Relaxed structures from a DFT study of interstitial H near the interface of pseudomorphic Ge on Si(001)

They can include metastable forms and reference structures, such as a clean host or a free molecule. Learned potentials proposed many of the starting structures, and made any amorphous part.

A periodic cell (Ge240HSi240, charge -1), relaxed in HSE06:
481
Lattice="12.174 12.174 0 -12.174 12.174 0 0 0 33.8162" pbc="T T T"
Ge -0.609 1.827 0.702
Ge 3.044 3.044 0.701
Ge -1.827 5.479 0.701
Ge 1.826 6.696 0.701
Ge -6.697 7.914 0.701
Ge 5.478 7.914 0.701
Ge -3.045 9.131 0.701
Ge 9.13 9.131 0.701
Ge 0.608 10.349 0.701
Ge -7.913 11.566 0.701
Ge 4.26 11.566 0.702
Ge -4.262 12.783 0.701
Ge 7.913 12.784 0.701
Ge -0.609 14.001 0.701
Ge 3.043 15.218 0.701
Ge -5.479 16.435 0.701
Ge 6.695 16.436 0.701
Ge -1.827 17.653 0.701
Ge 1.825 18.871 0.701
Ge 0.608 22.523 0.701
Ge -0.001 0 2.167
Ge -1.218 3.653 2.167
Ge 2.435 4.87 2.166
Ge -6.088 6.088 2.167
Ge 6.086 6.087 2.167
Ge -2.436 7.305 2.167
Ge 1.217 8.522 2.166
Ge -7.305 9.74 2.167
Ge 4.869 9.74 2.167
Ge -3.654 10.957 2.166
Ge 8.521 10.957 2.166
Ge -0.001 12.175 2.167
Ge -8.522 13.392 2.167
Ge 3.651 13.392 2.167
Ge -4.87 14.609 2.167
Ge 7.304 14.61 2.167
Ge -1.218 15.827 2.166
Ge 2.433 17.044 2.166
Ge -2.435 19.479 2.167
Ge 1.216 20.696 2.167
Ge -3.044 3.044 3.627
Ge 0.609 4.261 3.627
Ge 4.26 5.479 3.628
Ge -4.262 6.696 3.627
Ge -0.61 7.914 3.627
Ge -9.131 9.131 3.628
Ge 3.042 9.131 3.627
Ge -5.479 10.348 3.628
Ge 6.695 10.349 3.626
Ge -1.827 11.565 3.626
Ge 10.347 11.566 3.628
Ge -10.348 12.783 3.628
Ge 1.825 12.783 3.627
Ge -6.696 14 3.628
Ge 5.477 14.001 3.627
Ge -3.044 15.218 3.627
Ge 0.608 16.435 3.627
Ge 4.259 17.654 3.627
Ge -4.262 18.87 3.627
Ge -0.61 20.088 3.628
Ge 1.217 2.435 5.089
Ge -3.653 4.87 5.089
Ge 0 6.087 5.088
Ge 3.651 7.305 5.09
Ge -4.871 8.522 5.09
Ge 7.303 8.523 5.088
Ge -1.219 9.74 5.089
Ge -9.74 10.957 5.09
Ge 2.433 10.957 5.089
Ge -6.089 12.174 5.09
Ge 6.085 12.175 5.089
Ge -2.437 13.391 5.088
Ge 9.738 13.392 5.089
Ge 1.216 14.609 5.09
Ge -7.305 15.826 5.089
Ge 4.867 15.827 5.088
Ge -3.653 17.044 5.089
Ge -0.001 18.261 5.09
Ge 3.651 19.479 5.09
Ge -1.218 21.913 5.09
Ge 6.692 16.437 6.549
Ge -0.61 1.826 6.552
Ge 3.043 3.043 6.552
Ge -1.826 5.478 6.55
Ge 1.824 6.696 6.552
Ge -6.697 7.914 6.552
Ge 5.478 7.915 6.551
Ge -3.045 9.131 6.552
Ge 9.129 9.13 6.551
Ge 0.607 10.348 6.552
Ge -7.915 11.566 6.553
Ge 4.259 11.566 6.552
Ge -4.262 12.783 6.552
Ge 7.912 12.783 6.551
Ge -0.611 13.998 6.55
Ge 3.042 15.218 6.551
Ge -5.479 16.435 6.552
Ge -1.828 17.652 6.552
Ge 1.825 18.87 6.552
Ge 0.608 22.522 6.553
Ge -0.001 0.001 8.014
Ge -1.218 3.653 8.014
Ge 2.434 4.87 8.013
Ge -6.088 6.087 8.014
Ge 6.087 6.089 8.012
Ge -2.434 7.304 8.012
Ge 1.215 8.522 8.015
Ge -7.305 9.74 8.015
Ge 4.867 9.74 8.014
Ge -3.654 10.957 8.014
Ge 8.52 10.957 8.012
Ge -0.003 12.174 8.015
Ge -8.523 13.392 8.015
Ge 3.65 13.392 8.014
Ge -4.872 14.609 8.014
Ge 7.3 14.61 8.01
Ge -1.222 15.823 8.012
Ge 2.434 17.044 8.014
Ge -2.437 19.477 8.014
Ge 1.216 20.696 8.015
Ge 0.609 4.259 9.476
Ge 4.261 5.481 9.473
Ge -4.259 6.695 9.474
Ge -0.611 7.915 9.478
Ge -9.132 9.131 9.478
Ge 3.041 9.131 9.477
Ge 6.694 10.349 9.475
Ge -5.48 10.35 9.478
Ge -1.829 11.566 9.478
Ge 10.346 11.564 9.475
Ge -10.349 12.782 9.478
Ge 1.824 12.783 9.477
Ge -6.696 13.999 9.478
Ge 5.476 14.001 9.476
Ge -3.046 15.216 9.478
Ge 9.125 15.22 9.471
Ge 0.605 16.43 9.472
Ge 4.259 17.655 9.477
Ge -4.262 18.867 9.478
Ge -0.611 20.086 9.476
Ge 1.217 2.435 10.941
Ge -3.653 4.87 10.938
Ge 0 6.087 10.937
Ge 3.65 7.305 10.938
Ge -4.867 8.521 10.935
Ge 7.304 8.523 10.937
Ge -1.225 9.74 10.943
Ge -9.738 10.958 10.941
Ge 2.43 10.957 10.939
Ge -6.089 12.175 10.942
Ge 6.084 12.174 10.938
Ge -2.441 13.39 10.942
Ge 9.73 13.394 10.93
Ge 1.215 14.609 10.94
Ge -7.304 15.831 10.934
Ge 4.868 15.827 10.938
Ge -3.659 17.04 10.943
Ge -0.007 18.254 10.932
Ge 3.651 19.48 10.941
Ge -1.218 21.913 10.938
Ge -0.62 1.829 12.391
Ge 3.048 3.046 12.397
Ge -1.825 5.479 12.4
Ge 1.824 6.695 12.402
Ge -6.691 7.916 12.398
Ge 5.478 7.914 12.398
Ge -3.052 9.138 12.409
Ge 9.13 9.13 12.401
Ge 0.604 10.35 12.402
Ge -7.914 11.566 12.406
Ge 4.257 11.565 12.4
Ge -4.264 12.783 12.409
Ge 7.911 12.782 12.4
Ge -0.612 14 12.401
Ge 3.042 15.219 12.401
Ge -5.482 16.425 12.408
Ge 6.694 16.436 12.401
Ge -1.83 17.65 12.402
Ge 1.818 18.861 12.391
Ge 0.607 22.522 12.4
Ge -1.217 3.653 13.862
Ge 2.434 4.869 13.862
Ge -6.088 6.089 13.862
Ge 6.086 6.087 13.858
Ge -2.436 7.305 13.858
Ge 1.214 8.522 13.862
Ge -7.279 9.742 13.861
Ge 4.868 9.739 13.862
Ge -3.676 10.956 13.879
Ge 8.523 10.957 13.863
Ge -0.008 12.174 13.866
Ge 12.159 12.18 13.85
Ge -8.501 13.406 13.861
Ge 3.649 13.391 13.863
Ge -4.889 14.598 13.88
Ge 7.304 14.61 13.861
Ge -1.224 15.824 13.865
Ge 2.434 17.045 13.864
Ge -2.434 19.478 13.864
Ge 1.209 20.683 13.851
Ge -3.044 3.044 15.322
Ge 0.611 4.255 15.326
Ge 4.263 5.476 15.319
Ge -4.26 6.7 15.32
Ge -0.612 7.915 15.323
Ge 3.042 9.129 15.323
Ge 6.695 10.347 15.321
Ge -1.838 11.569 15.324
Ge 10.349 11.555 15.327
Ge -10.351 12.797 15.282
Ge 1.821 12.784 15.322
Ge 5.477 14.001 15.322
Ge -3.051 15.21 15.324
Ge 0.605 16.435 15.321
Ge 4.259 17.661 15.326
Ge -4.263 18.867 15.322
Ge -0.614 20.096 15.327
Ge 3.049 21.292 15.282
Ge -5.504 10.405 15.367
Ge -6.683 13.941 15.366
Ge -9.777 10.945 16.699
Ge 1.225 2.426 16.788
Ge -3.655 4.871 16.786
Ge -0.003 6.086 16.785
Ge 3.646 7.3 16.787
Ge -4.868 8.535 16.77
Ge 7.296 8.518 16.787
Ge -1.222 9.742 16.787
Ge 2.433 10.958 16.787
Ge 6.088 12.174 16.787
Ge -2.464 13.383 16.799
Ge 9.743 13.39 16.783
Ge 1.21 14.609 16.789
Ge -7.296 15.818 16.77
Ge 4.867 15.828 16.786
Ge -3.654 17.041 16.788
Ge 0.001 18.264 16.784
Ge 3.653 19.491 16.789
Ge -1.212 21.915 16.808
Ge -6.275 12.113 16.925
Si -0.608 1.825 18.192
Si 3.052 3.069 18.185
Si -1.828 5.48 18.193
Si 1.818 6.704 18.194
Si -6.673 7.899 18.185
Si 5.471 7.91 18.191
Si -3.05 9.134 18.191
Si 9.123 9.126 18.186
Si 0.605 10.354 18.191
Si 4.261 11.565 18.191
Si -4.32 12.765 18.166
Si 7.918 12.778 18.19
Si -0.623 14 18.188
Si 3.041 15.218 18.191
Si -5.482 16.431 18.191
Si 6.697 16.426 18.193
Si -1.825 17.654 18.19
Si 1.826 18.872 18.192
Si 0.636 22.531 18.189
Si -8.249 11.454 18.434
H -9.552 11.02 19.36
Si -1.215 3.654 19.543
Si 2.429 4.88 19.543
Si 6.086 6.085 19.543
Si -2.437 7.309 19.542
Si 1.213 8.53 19.544
Si 4.869 9.739 19.544
Si -3.65 10.971 19.536
Si 8.525 10.952 19.543
Si -12.162 12.177 19.541
Si 0 12.18 19.544
Si 3.654 13.392 19.543
Si -4.86 14.602 19.536
Si 7.309 14.602 19.544
Si -1.215 15.829 19.543
Si 2.439 17.046 19.543
Si 6.09 18.251 19.543
Si -2.434 19.479 19.543
Si 1.229 20.701 19.541
Si -7.261 9.681 19.582
Si -8.522 13.465 19.582
Si -3.04 3.042 20.902
Si 0.608 4.261 20.907
Si 4.26 5.479 20.902
Si -4.261 6.696 20.903
Si -0.612 7.917 20.903
Si -9.119 9.122 20.904
Si 3.042 9.133 20.902
Si -5.451 10.343 20.91
Si 6.697 10.347 20.901
Si -1.827 11.569 20.898
Si 10.355 11.569 20.894
Si -10.344 12.797 20.904
Si 1.827 12.785 20.901
Si -6.678 14.023 20.91
Si 5.481 13.998 20.902
Si -3.042 15.219 20.898
Si 0.612 16.438 20.9
Si 4.262 17.654 20.906
Si -4.26 18.869 20.9
Si -0.6 20.088 20.894
Si -9.731 10.96 22.245
Si 1.206 2.434 22.27
Si -3.651 4.869 22.258
Si -0.001 6.09 22.257
Si 3.653 7.306 22.259
Si -4.862 8.519 22.27
Si 7.307 8.522 22.258
Si -1.22 9.743 22.259
Si 2.434 10.959 22.259
Si -6.088 12.175 22.254
Si 6.088 12.172 22.259
Si -2.435 13.394 22.257
Si 9.742 13.39 22.259
Si 1.218 14.611 22.258
Si -7.302 15.835 22.27
Si 4.871 15.825 22.257
Si -3.653 17.043 22.259
Si 0.001 18.263 22.259
Si 3.643 19.473 22.27
Si -1.21 21.915 22.253
Si -0.615 1.833 23.625
Si 3.039 3.047 23.617
Si -1.826 5.479 23.617
Si 1.826 6.697 23.616
Si -6.697 7.909 23.617
Si 5.48 7.915 23.616
Si -3.039 9.128 23.624
Si 0.607 10.349 23.615
Si -7.915 11.566 23.614
Si 4.261 11.566 23.616
Si -4.263 12.784 23.613
Si 7.915 12.783 23.615
Si -0.609 14.002 23.614
Si 3.044 15.218 23.616
Si -5.477 16.443 23.623
Si 6.696 16.435 23.616
Si -1.826 17.653 23.614
Si 1.825 18.86 23.625
Si -3.037 21.307 23.611
Si 0.619 22.526 23.609
Si 0.001 0 24.97
Si -1.223 3.655 24.98
Si 2.436 4.872 24.975
Si -6.085 6.087 24.975
Si 6.089 6.093 24.978
Si -2.431 7.303 24.978
Si 1.218 8.523 24.973
Si -7.303 9.74 24.97
Si 4.87 9.74 24.973
Si -3.652 10.959 24.973
Si 8.524 10.957 24.971
Si 0 12.176 24.972
Si -8.521 13.393 24.97
Si 3.652 13.392 24.973
Si -4.869 14.61 24.973
Si 7.305 14.609 24.973
Si -1.218 15.827 24.973
Si 2.432 17.038 24.98
Si -2.433 19.481 24.971
Si 1.218 20.697 24.97
Si -3.047 3.046 26.335
Si 0.609 4.263 26.331
Si 4.261 5.482 26.332
Si -4.26 6.695 26.333
Si -0.605 7.913 26.334
Si -9.13 9.131 26.327
Si 3.044 9.131 26.33
Si -5.479 10.348 26.329
Si 6.698 10.349 26.329
Si -1.826 11.566 26.33
Si 10.35 11.566 26.329
Si -10.347 12.784 26.327
Si 1.826 12.783 26.33
Si -6.696 14.002 26.329
Si 5.478 14.001 26.33
Si -3.044 15.218 26.33
Si 0.607 16.431 26.334
Si 4.262 17.652 26.331
Si -4.258 18.875 26.332
Si -0.607 20.089 26.329
Si 1.218 2.435 27.686
Si -3.654 4.871 27.692
Si 0.002 6.087 27.691
Si 3.653 7.307 27.689
Si -4.869 8.523 27.687
Si 7.306 8.525 27.689
Si -1.217 9.74 27.687
Si -9.739 10.957 27.685
Si 2.435 10.957 27.687
Si -6.087 12.175 27.686
Si 6.088 12.175 27.687
Si -2.435 13.392 27.688
Si 9.74 13.392 27.687
Si 1.216 14.607 27.69
Si -7.304 15.828 27.687
Si 4.87 15.827 27.688
Si -3.651 17.045 27.686
Si 0 18.262 27.686
Si 3.652 19.48 27.686
Si -1.217 21.914 27.687
Si -0.608 1.827 29.044
Si 3.044 3.044 29.044
Si -1.825 5.479 29.046
Si 1.827 6.697 29.047
Si -6.696 7.914 29.044
Si 5.479 7.915 29.045
Si -3.043 9.131 29.044
Si 9.132 9.133 29.046
Si 0.609 10.348 29.045
Si -7.913 11.566 29.043
Si 4.261 11.566 29.044
Si -4.262 12.783 29.044
Si 7.914 12.784 29.044
Si -0.61 13.999 29.047
Si 3.043 15.218 29.045
Si -5.478 16.436 29.044
Si 6.694 16.436 29.047
Si -1.826 17.653 29.044
Si 1.826 18.87 29.043
Si 0.61 22.523 29.043
Si 0 0.001 30.401
Si -1.217 3.652 30.402
Si 2.436 4.87 30.402
Si -6.089 6.089 30.403
Si 6.087 6.088 30.402
Si -2.435 7.305 30.402
Si 1.217 8.523 30.403
Si -7.305 9.74 30.401
Si 4.87 9.741 30.402
Si -3.653 10.957 30.401
Si 8.522 10.958 30.403
Si -0.001 12.173 30.403
Si -8.522 13.392 30.401
Si 3.652 13.392 30.402
Si -4.869 14.61 30.401
Si 7.304 14.609 30.402
Si -1.218 15.827 30.402
Si 2.434 17.045 30.401
Si -2.435 19.479 30.402
Si 1.217 20.697 30.401
Si -3.043 3.044 31.76
Si 0.609 4.261 31.76
Si 4.261 5.479 31.76
Si -4.262 6.697 31.76
Si -0.609 7.914 31.761
Si -9.131 9.131 31.759
Si 3.044 9.131 31.76
Si -5.479 10.348 31.759
Si 6.696 10.349 31.761
Si -1.827 11.565 31.761
Si 10.348 11.567 31.76
Si -10.348 12.783 31.759
Si 1.826 12.783 31.76
Si -6.696 14.001 31.759
Si 5.478 14.001 31.76
Si -3.044 15.218 31.76
Si 0.608 16.436 31.76
Si 4.26 17.653 31.76
Si -4.261 18.871 31.76
Si -0.609 20.088 31.759
Si 1.218 2.435 33.113
Si -3.653 4.87 33.112
Si 0 6.087 33.112
Si 3.652 7.305 33.112
Si -4.871 8.522 33.112
Si 7.304 8.523 33.113
Si -1.218 9.739 33.113
Si -9.739 10.957 33.112
Si 2.435 10.957 33.113
Si -6.087 12.175 33.112
Si 6.087 12.175 33.113
Si -2.435 13.392 33.112
Si 9.739 13.392 33.113
Si 1.217 14.609 33.112
Si -7.304 15.826 33.112
Si 4.869 15.827 33.112
Si -3.653 17.044 33.112
Si -0.001 18.262 33.112
Si 3.651 19.479 33.113
Si -1.217 21.914 33.112
